Relaxed structures from a DFT study of the Ga vacancy at the Ga core of the 30° Shockley partial in GaAs (F-43m)

They can include metastable forms and reference structures, such as a clean host or a free molecule. Learned potentials proposed many of the starting structures, and made any amorphous part.

The defect in the dipole's cell (As288Ga287, charge +1), relaxed in r2SCAN:
575
Lattice="21.4436 -19.6645 0.9696 20.3312 19.6645 -0.8532 0 0 16.0337" pbc="T T T"
As 12.496 9.414 -0.363
Ga 28.738 10.213 -0.258
Ga 14.816 10.271 -0.272
As 14.824 12.749 -0.303
As 17.202 6.15 -0.178
Ga 26.467 6.949 -0.152
As 19.489 9.412 -0.172
As 26.434 9.395 -0.183
Ga 21.807 10.221 -0.153
Ga 17.164 13.544 -0.191
Ga 24.114 13.483 -0.154
As 17.206 15.999 -0.158
Ga 17.271 3.698 -0.097
As 24.164 6.13 -0.113
Ga 19.522 6.959 -0.136
As 21.802 12.674 -0.143
As 24.133 15.936 -0.097
Ga 19.548 16.807 -0.077
As 21.928 2.862 -0.03
Ga 24.228 3.68 -0.038
As 19.753 -0.4 0.098
As 26.711 -0.42 0.142
Ga 15.227 0.423 0.073
Ga 22.058 0.412 0.097
Ga 28.99 0.434 0.116
As 17.573 -3.667 0.228
As 24.544 -3.682 0.246
Ga 19.879 -2.852 0.202
As 12.98 -0.449 0.155
Ga 12.993 -2.91 0.298
Ga 26.862 -2.876 0.287
As 29.282 -6.957 0.416
As 31.613 -3.629 0.421
Ga 10.735 -6.299 0.478
Ga 31.606 -6.109 0.499
As 10.762 -3.891 0.481
As 8.401 -7.015 0.605
Ga 33.935 -2.725 0.625
As 34.065 -0.227 0.602
Ga 6.099 -2.904 0.714
As 6.14 -0.429 0.849
Ga 3.9 0.442 0.941
Ga 38.819 0.417 0.909
As 41.147 -0.396 1.03
As 4.227 2.883 1.19
Ga 6.587 3.681 1.263
Ga 34.615 3.867 1.374
As 6.643 6.139 1.372
As 34.537 6.28 1.555
Ga 8.986 6.922 1.563
Ga 11.329 10.248 1.617
Ga 32.188 0.647 1.747
As 11.438 2.812 1.69
As 13.697 6.139 1.726
As 15.994 9.437 1.748
As 29.904 9.442 1.74
As 9.586 -0.618 1.767
As 32.291 3.052 1.803
Ga 13.753 3.682 1.81
Ga 16.018 6.974 1.8
Ga 29.921 7.008 1.753
Ga 18.322 10.242 1.819
Ga 25.277 10.208 1.828
As 18.324 12.699 1.817
As 25.265 12.658 1.836
As 18.448 2.871 1.935
Ga 27.673 3.703 1.924
As 20.69 6.137 1.882
As 27.633 6.15 1.854
Ga 23.001 6.948 1.887
As 22.967 9.399 1.853
Ga 20.65 13.506 1.863
As 20.694 15.96 1.917
Ga 23.015 16.781 1.929
As 25.391 2.862 1.982
Ga 20.759 3.686 1.959
Ga 21.047 -15.953 2.149
As 16.297 -0.402 2.134
As 23.24 -0.411 2.116
Ga 11.772 0.4 2.087
Ga 18.597 0.423 2.101
Ga 25.535 0.414 2.12
As 18.749 -16.784 2.154
As 21.119 -13.494 2.245
As 21.053 -3.67 2.217
Ga 16.419 -2.854 2.234
Ga 23.365 -2.864 2.231
As 30.102 -0.41 2.214
Ga 23.435 -12.681 2.261
Ga 16.525 -12.618 2.306
As 16.516 -10.177 2.345
As 23.457 -10.222 2.297
Ga 18.827 -9.378 2.297
Ga 25.779 -9.418 2.344
As 25.769 -6.957 2.326
As 18.799 -6.929 2.287
Ga 21.11 -6.123 2.275
As 14.125 -3.69 2.318
As 28.059 -3.685 2.326
Ga 14.164 -6.142 2.363
Ga 28.094 -6.15 2.397
Ga 9.558 -3.007 2.411
Ga 30.389 -2.871 2.379
As 30.451 -10.265 2.491
Ga 11.886 -9.422 2.485
As 11.868 -6.982 2.507
As 32.785 -6.938 2.531
Ga 7.241 -6.207 2.624
Ga 35.109 -6.085 2.659
As 7.253 -3.761 2.666
As 35.134 -3.6 2.656
Ga 7.489 0.411 2.741
Ga 37.499 -2.839 2.818
Ga 35.41 0.597 2.846
As 2.809 -0.419 2.939
As 37.658 -0.371 2.958
Ga 0.519 0.432 2.954
As 7.802 2.823 3.258
As 35.625 2.985 3.406
Ga 10.176 3.583 3.615
As 10.17 6.069 3.6
Ga 33.394 7.027 3.586
As 12.496 9.408 3.646
Ga 12.498 6.932 3.704
Ga 14.82 10.25 3.736
As 14.83 12.722 3.713
Ga 31.066 3.813 3.781
As 17.196 6.146 3.825
As 31.081 6.236 3.753
As 19.488 9.414 3.831
As 26.441 9.405 3.83
Ga 28.747 10.223 3.763
Ga 17.166 13.521 3.816
As 14.941 2.864 3.86
Ga 17.264 3.69 3.913
As 24.17 6.135 3.899
Ga 19.518 6.958 3.872
Ga 26.472 6.958 3.861
Ga 21.808 10.224 3.854
As 21.809 12.681 3.861
Ga 24.127 13.493 3.852
As 17.208 15.982 3.86
As 24.172 15.951 3.907
Ga 19.545 16.792 3.926
As 21.934 2.865 3.981
As 28.824 2.9 3.95
Ga 24.233 3.685 3.978
As 22.193 -16.777 4.144
As 19.786 -0.403 4.103
Ga 15.073 0.42 4.106
Ga 22.08 0.415 4.106
Ga 24.52 -15.955 4.17
Ga 17.632 -15.936 4.17
As 17.586 -3.674 4.236
Ga 19.887 -2.856 4.212
As 12.746 -0.427 4.21
As 26.68 -0.423 4.165
Ga 28.937 0.464 4.173
As 17.654 -13.478 4.287
As 24.59 -13.499 4.266
Ga 19.966 -12.665 4.254
Ga 26.921 -12.694 4.335
As 19.976 -10.209 4.296
Ga 22.292 -9.402 4.297
As 22.273 -6.945 4.287
Ga 17.638 -6.125 4.293
Ga 24.592 -6.143 4.316
As 24.543 -3.685 4.256
Ga 12.947 -2.875 4.311
Ga 26.863 -2.88 4.302
As 26.951 -10.232 4.361
Ga 15.359 -9.389 4.363
As 29.289 -6.952 4.425
As 15.333 -6.944 4.354
As 31.634 -3.621 4.434
As 13.053 -10.211 4.463
Ga 29.283 -9.426 4.47
Ga 10.676 -6.133 4.5
Ga 31.619 -6.109 4.51
As 10.642 -3.655 4.506
As 8.392 -6.994 4.622
Ga 6.165 -2.907 4.716
Ga 34 -2.846 4.695
As 6.401 -0.442 4.807
As 34.247 -0.362 4.876
Ga 4.068 0.415 4.911
As 41.104 -0.406 5.034
Ga 38.813 0.45 5.039
As 4.252 2.87 5.189
Ga 6.6 3.669 5.257
As 6.65 6.131 5.368
Ga 34.56 3.801 5.487
Ga 32.229 0.665 5.643
As 34.547 6.23 5.562
Ga 8.99 6.919 5.564
Ga 11.328 10.241 5.626
As 11.396 2.788 5.721
As 13.684 6.119 5.739
As 32.248 3.044 5.783
Ga 13.733 3.656 5.828
Ga 16.012 6.955 5.809
Ga 29.929 6.979 5.79
As 15.993 9.417 5.757
As 29.908 9.421 5.757
Ga 18.32 10.232 5.825
Ga 25.273 10.204 5.841
As 18.327 12.691 5.826
As 18.452 2.873 5.941
As 20.69 6.138 5.889
As 27.631 6.15 5.872
Ga 23.002 6.947 5.898
As 22.963 9.398 5.862
As 25.257 12.652 5.851
Ga 20.652 13.503 5.866
As 20.695 15.96 5.92
Ga 23.018 16.786 5.923
As 25.393 2.858 5.999
Ga 20.763 3.686 5.969
Ga 27.674 3.707 5.955
As 16.319 -0.408 6.085
As 23.229 -0.415 6.139
Ga 18.612 0.423 6.079
As 18.721 -16.768 6.178
Ga 21.044 -15.949 6.155
As 21.048 -3.676 6.23
Ga 16.419 -2.86 6.229
Ga 23.359 -2.869 6.241
As 30.164 -0.414 6.188
Ga 25.522 0.409 6.152
As 21.107 -13.492 6.252
Ga 23.427 -12.678 6.268
Ga 16.53 -12.648 6.315
As 23.452 -10.22 6.305
Ga 18.823 -9.392 6.308
As 25.772 -6.956 6.334
As 18.793 -6.939 6.3
Ga 21.105 -6.131 6.285
As 14.126 -3.698 6.298
As 28.069 -3.683 6.336
Ga 11.635 0.388 6.283
As 16.513 -10.201 6.355
Ga 25.778 -9.417 6.354
Ga 28.099 -6.15 6.407
Ga 14.167 -6.149 6.361
Ga 30.408 -2.883 6.4
As 30.452 -10.269 6.498
Ga 11.884 -9.43 6.47
As 11.869 -6.991 6.454
As 32.786 -6.946 6.546
Ga 7.232 -6.218 6.649
Ga 9.526 -3.007 6.63
Ga 35.123 -6.141 6.69
As 7.227 -3.777 6.713
As 35.166 -3.673 6.714
Ga 37.519 -2.869 6.851
As 2.833 -0.411 6.88
Ga 0.533 0.43 6.927
Ga 7.347 0.43 6.935
As 37.693 -0.404 7.043
Ga 35.433 0.498 7.005
As 9.518 -0.613 7.253
As 7.763 2.847 7.285
As 35.629 2.916 7.461
Ga 10.152 3.599 7.636
As 10.159 6.077 7.611
Ga 33.397 7.006 7.606
Ga 12.492 6.93 7.713
As 12.495 9.402 7.654
As 14.843 12.687 7.736
As 17.199 6.152 7.837
As 31.104 6.161 7.778
As 19.485 9.414 7.841
As 26.434 9.393 7.841
Ga 14.826 10.226 7.75
Ga 28.741 10.203 7.775
Ga 17.176 13.505 7.834
As 14.96 2.861 7.868
Ga 17.27 3.7 7.919
Ga 31.11 3.713 7.883
As 24.166 6.128 7.911
Ga 26.469 6.946 7.882
Ga 19.519 6.961 7.88
Ga 21.803 10.223 7.863
As 21.797 12.676 7.872
Ga 24.11 13.484 7.861
As 24.128 15.938 7.917
As 17.225 15.963 7.888
Ga 19.563 16.79 7.944
As 21.932 2.861 7.994
As 28.837 2.879 7.966
Ga 24.235 3.678 7.995
As 22.189 -16.78 8.144
As 19.755 -0.401 8.121
Ga 15.224 0.423 8.091
Ga 22.063 0.41 8.128
Ga 24.522 -15.959 8.166
Ga 17.611 -15.938 8.215
As 17.571 -3.673 8.246
Ga 19.876 -2.855 8.221
As 12.977 -0.45 8.173
As 26.722 -0.425 8.162
Ga 29 0.446 8.183
As 17.652 -13.485 8.307
As 24.588 -13.503 8.265
Ga 19.965 -12.673 8.271
Ga 26.923 -12.706 8.336
As 19.974 -10.217 8.306
Ga 22.289 -9.407 8.308
As 22.272 -6.95 8.294
Ga 17.627 -6.127 8.303
Ga 24.59 -6.146 8.322
As 24.54 -3.688 8.26
Ga 12.991 -2.91 8.317
Ga 26.858 -2.883 8.307
As 26.95 -10.241 8.367
Ga 15.351 -9.402 8.373
As 29.291 -6.956 8.434
As 15.32 -6.95 8.364
As 13.039 -10.212 8.47
Ga 29.283 -9.433 8.477
Ga 10.733 -6.301 8.504
Ga 31.621 -6.104 8.523
As 10.76 -3.892 8.502
As 31.65 -3.616 8.456
As 8.4 -7.023 8.63
Ga 6.094 -2.902 8.728
Ga 34.038 -2.845 8.728
As 6.127 -0.428 8.859
As 34.313 -0.398 8.976
Ga 3.883 0.442 8.952
As 41.176 -0.409 9.052
Ga 38.879 0.43 9.098
As 4.218 2.881 9.206
Ga 6.581 3.677 9.278
As 6.638 6.134 9.388
Ga 34.549 3.742 9.563
As 34.551 6.183 9.575
Ga 8.982 6.915 9.579
Ga 11.324 10.235 9.634
As 11.435 2.812 9.707
As 13.695 6.135 9.745
As 9.579 -0.616 9.78
Ga 13.751 3.68 9.828
Ga 16.019 6.965 9.823
Ga 29.945 6.96 9.798
As 15.996 9.423 9.78
As 29.914 9.406 9.764
Ga 18.322 10.234 9.84
Ga 25.272 10.21 9.847
As 18.328 12.689 9.849
As 32.287 2.871 9.864
As 20.686 6.138 9.899
As 27.644 6.135 9.882
Ga 22.998 6.949 9.906
As 22.962 9.401 9.869
As 25.261 12.659 9.852
Ga 20.651 13.503 9.883
As 20.696 15.957 9.945
Ga 23.014 16.781 9.948
As 18.446 2.872 9.952
As 25.41 2.853 10.01
Ga 20.757 3.686 9.978
Ga 27.699 3.687 9.983
As 23.264 -0.413 10.142
Ga 11.766 0.399 10.103
Ga 18.594 0.422 10.119
As 18.731 -16.778 10.201
Ga 21.048 -15.956 10.17
As 21.052 -3.676 10.233
Ga 23.365 -2.867 10.248
As 16.295 -0.405 10.151
As 30.159 -0.435 10.198
Ga 25.573 0.404 10.161
As 21.109 -13.499 10.265
Ga 16.525 -12.665 10.341
Ga 23.429 -12.688 10.277
As 23.449 -10.23 10.313
Ga 18.82 -9.397 10.316
As 25.76 -6.968 10.34
As 18.795 -6.943 10.303
Ga 21.106 -6.13 10.291
As 14.123 -3.696 10.335
As 28.042 -3.704 10.336
Ga 16.417 -2.858 10.251
Ga 32.409 0.432 10.262
As 16.511 -10.214 10.362
Ga 25.772 -9.427 10.359
Ga 28.083 -6.165 10.41
Ga 14.162 -6.149 10.38
Ga 9.553 -3.003 10.427
Ga 30.363 -2.89 10.4
As 30.446 -10.275 10.509
Ga 11.89 -9.441 10.513
As 11.868 -6.997 10.527
As 32.781 -6.957 10.557
Ga 7.235 -6.203 10.64
Ga 35.127 -6.169 10.705
As 7.248 -3.758 10.681
As 35.18 -3.717 10.722
Ga 7.48 0.411 10.753
Ga 37.534 -2.885 10.883
As 2.812 -0.419 10.959
Ga 0.522 0.43 11.003
As 37.803 -0.438 11.117
Ga 35.575 0.451 11.077
As 7.798 2.822 11.273
As 35.666 2.889 11.523
Ga 10.173 3.582 11.631
As 10.168 6.066 11.617
Ga 33.415 6.969 11.62
Ga 12.495 6.93 11.722
As 12.494 9.404 11.666
As 17.194 6.144 11.849
As 31.112 6.155 11.791
As 26.439 9.403 11.843
Ga 14.82 10.239 11.772
Ga 28.746 10.222 11.769
As 14.836 12.703 11.765
As 14.938 2.863 11.877
Ga 17.262 3.689 11.932
Ga 31.157 3.707 11.875
As 24.169 6.133 11.913
Ga 19.515 6.958 11.89
Ga 26.473 6.954 11.879
As 19.487 9.413 11.853
Ga 21.806 10.225 11.872
As 21.809 12.681 11.882
Ga 17.17 13.514 11.854
Ga 24.125 13.495 11.87
As 17.216 15.962 11.926
As 24.171 15.953 11.926
As 21.936 2.863 11.996
As 28.877 2.862 11.988
Ga 24.236 3.681 11.995
Ga 19.545 16.792 11.959
As 19.788 -0.405 12.118
Ga 15.069 0.42 12.122
Ga 22.085 0.413 12.12
As 22.18 -16.777 12.171
Ga 24.509 -15.959 12.187
Ga 19.888 -2.858 12.227
As 12.743 -0.428 12.225
As 26.763 -0.417 12.198
Ga 29.078 0.421 12.224
Ga 17.63 -15.953 12.258
As 17.66 -13.491 12.327
As 24.583 -13.504 12.284
Ga 19.966 -12.67 12.284
As 19.975 -10.213 12.316
Ga 22.291 -9.403 12.316
As 22.272 -6.946 12.303
Ga 17.637 -6.131 12.309
Ga 24.592 -6.142 12.332
As 17.586 -3.679 12.251
As 24.544 -3.684 12.27
Ga 12.945 -2.876 12.325
Ga 26.863 -2.875 12.317
As 33.663 -0.4 12.344
Ga 26.913 -12.703 12.352
As 26.939 -10.244 12.377
Ga 15.358 -9.403 12.378
As 15.333 -6.955 12.367
As 29.263 -6.98 12.44
As 13.063 -10.254 12.476
Ga 29.269 -9.446 12.487
Ga 10.674 -6.132 12.511
Ga 31.582 -6.144 12.529
As 10.639 -3.654 12.519
As 31.563 -3.682 12.45
As 8.389 -6.994 12.631
Ga 33.894 -2.852 12.613
Ga 6.163 -2.904 12.733
As 6.405 -0.44 12.825
Ga 4.074 0.416 12.932
As 41.136 -0.411 13.09
As 4.25 2.871 13.204
Ga 38.842 0.413 13.251
Ga 6.598 3.67 13.272
As 6.65 6.132 13.385
As 34.574 6.188 13.596
Ga 8.99 6.921 13.581
Ga 11.329 10.252 13.642
As 11.395 2.788 13.738
Ga 34.656 3.736 13.682
Ga 13.732 3.657 13.845
As 13.684 6.12 13.758
Ga 16.011 6.957 13.834
Ga 29.93 6.986 13.779
As 15.994 9.418 13.789
As 29.908 9.427 13.757
As 32.343 2.954 13.897
As 20.689 6.137 13.905
As 27.637 6.141 13.879
Ga 23 6.948 13.91
As 22.963 9.398 13.877
Ga 18.322 10.232 13.85
Ga 25.272 10.206 13.852
As 18.331 12.688 13.858
As 25.258 12.654 13.865
Ga 20.653 13.505 13.89
As 20.699 15.958 13.948
Ga 23.02 16.785 13.946
As 18.451 2.871 13.957
As 25.402 2.857 14.009
Ga 20.76 3.686 13.981
Ga 27.691 3.692 13.964
As 16.318 -0.409 14.098
As 23.241 -0.413 14.148
Ga 18.61 0.422 14.091
Ga 25.539 0.406 14.15
Ga 21.03 -15.946 14.192
As 21.052 -3.673 14.246
Ga 16.419 -2.86 14.243
As 18.73 -16.77 14.255
As 21.114 -13.488 14.278
Ga 23.429 -12.674 14.288
Ga 16.531 -12.637 14.35
As 23.454 -10.217 14.323
Ga 18.826 -9.386 14.327
As 18.797 -6.934 14.316
Ga 21.108 -6.126 14.302
As 14.126 -3.697 14.311
As 28.062 -3.678 14.348
Ga 23.363 -2.866 14.256
As 30.335 -0.375 14.278
Ga 11.636 0.388 14.3
Ga 32.675 0.56 14.348
As 16.516 -10.191 14.372
Ga 25.777 -9.414 14.371
As 25.77 -6.953 14.351
Ga 14.167 -6.148 14.371
Ga 28.096 -6.145 14.421
Ga 30.386 -2.843 14.42
As 30.452 -10.267 14.515
Ga 11.886 -9.43 14.468
As 11.87 -6.991 14.459
As 32.783 -6.936 14.558
Ga 9.526 -3.005 14.645
Ga 7.232 -6.215 14.659
Ga 35.097 -6.037 14.683
As 7.227 -3.774 14.727
As 35.144 -3.551 14.672
Ga 37.537 -2.688 14.858
As 2.857 -0.414 14.909
Ga 0.562 0.421 14.964
Ga 7.351 0.432 14.955
As 37.389 -0.259 15.051
As 9.522 -0.612 15.273
As 7.764 2.851 15.301
As 35.709 2.716 15.574
As 10.162 6.082 15.628
Ga 33.402 7.042 15.594
Ga 10.154 3.603 15.653
Ga 12.495 6.939 15.73
Ga 31.109 3.793 15.832
As 31.094 6.225 15.777
As 14.961 2.861 15.884
As 28.853 2.885 15.976
As 22.202 -16.782 16.166
Ga 24.525 -15.958 16.186
Ga 17.54 -15.89 16.265
As 24.593 -13.501 16.284
As 17.673 -13.445 16.333
Ga 19.976 -12.649 16.292
As 19.985 -10.197 16.325
Ga 22.297 -9.394 16.326
As 22.278 -6.94 16.313
Ga 17.63 -6.119 16.318
Ga 24.595 -6.138 16.341
Ga 26.924 -12.705 16.354
As 26.95 -10.239 16.384
Ga 15.352 -9.383 16.385
As 15.321 -6.935 16.378
As 13.038 -10.183 16.475
Ga 29.28 -9.431 16.493
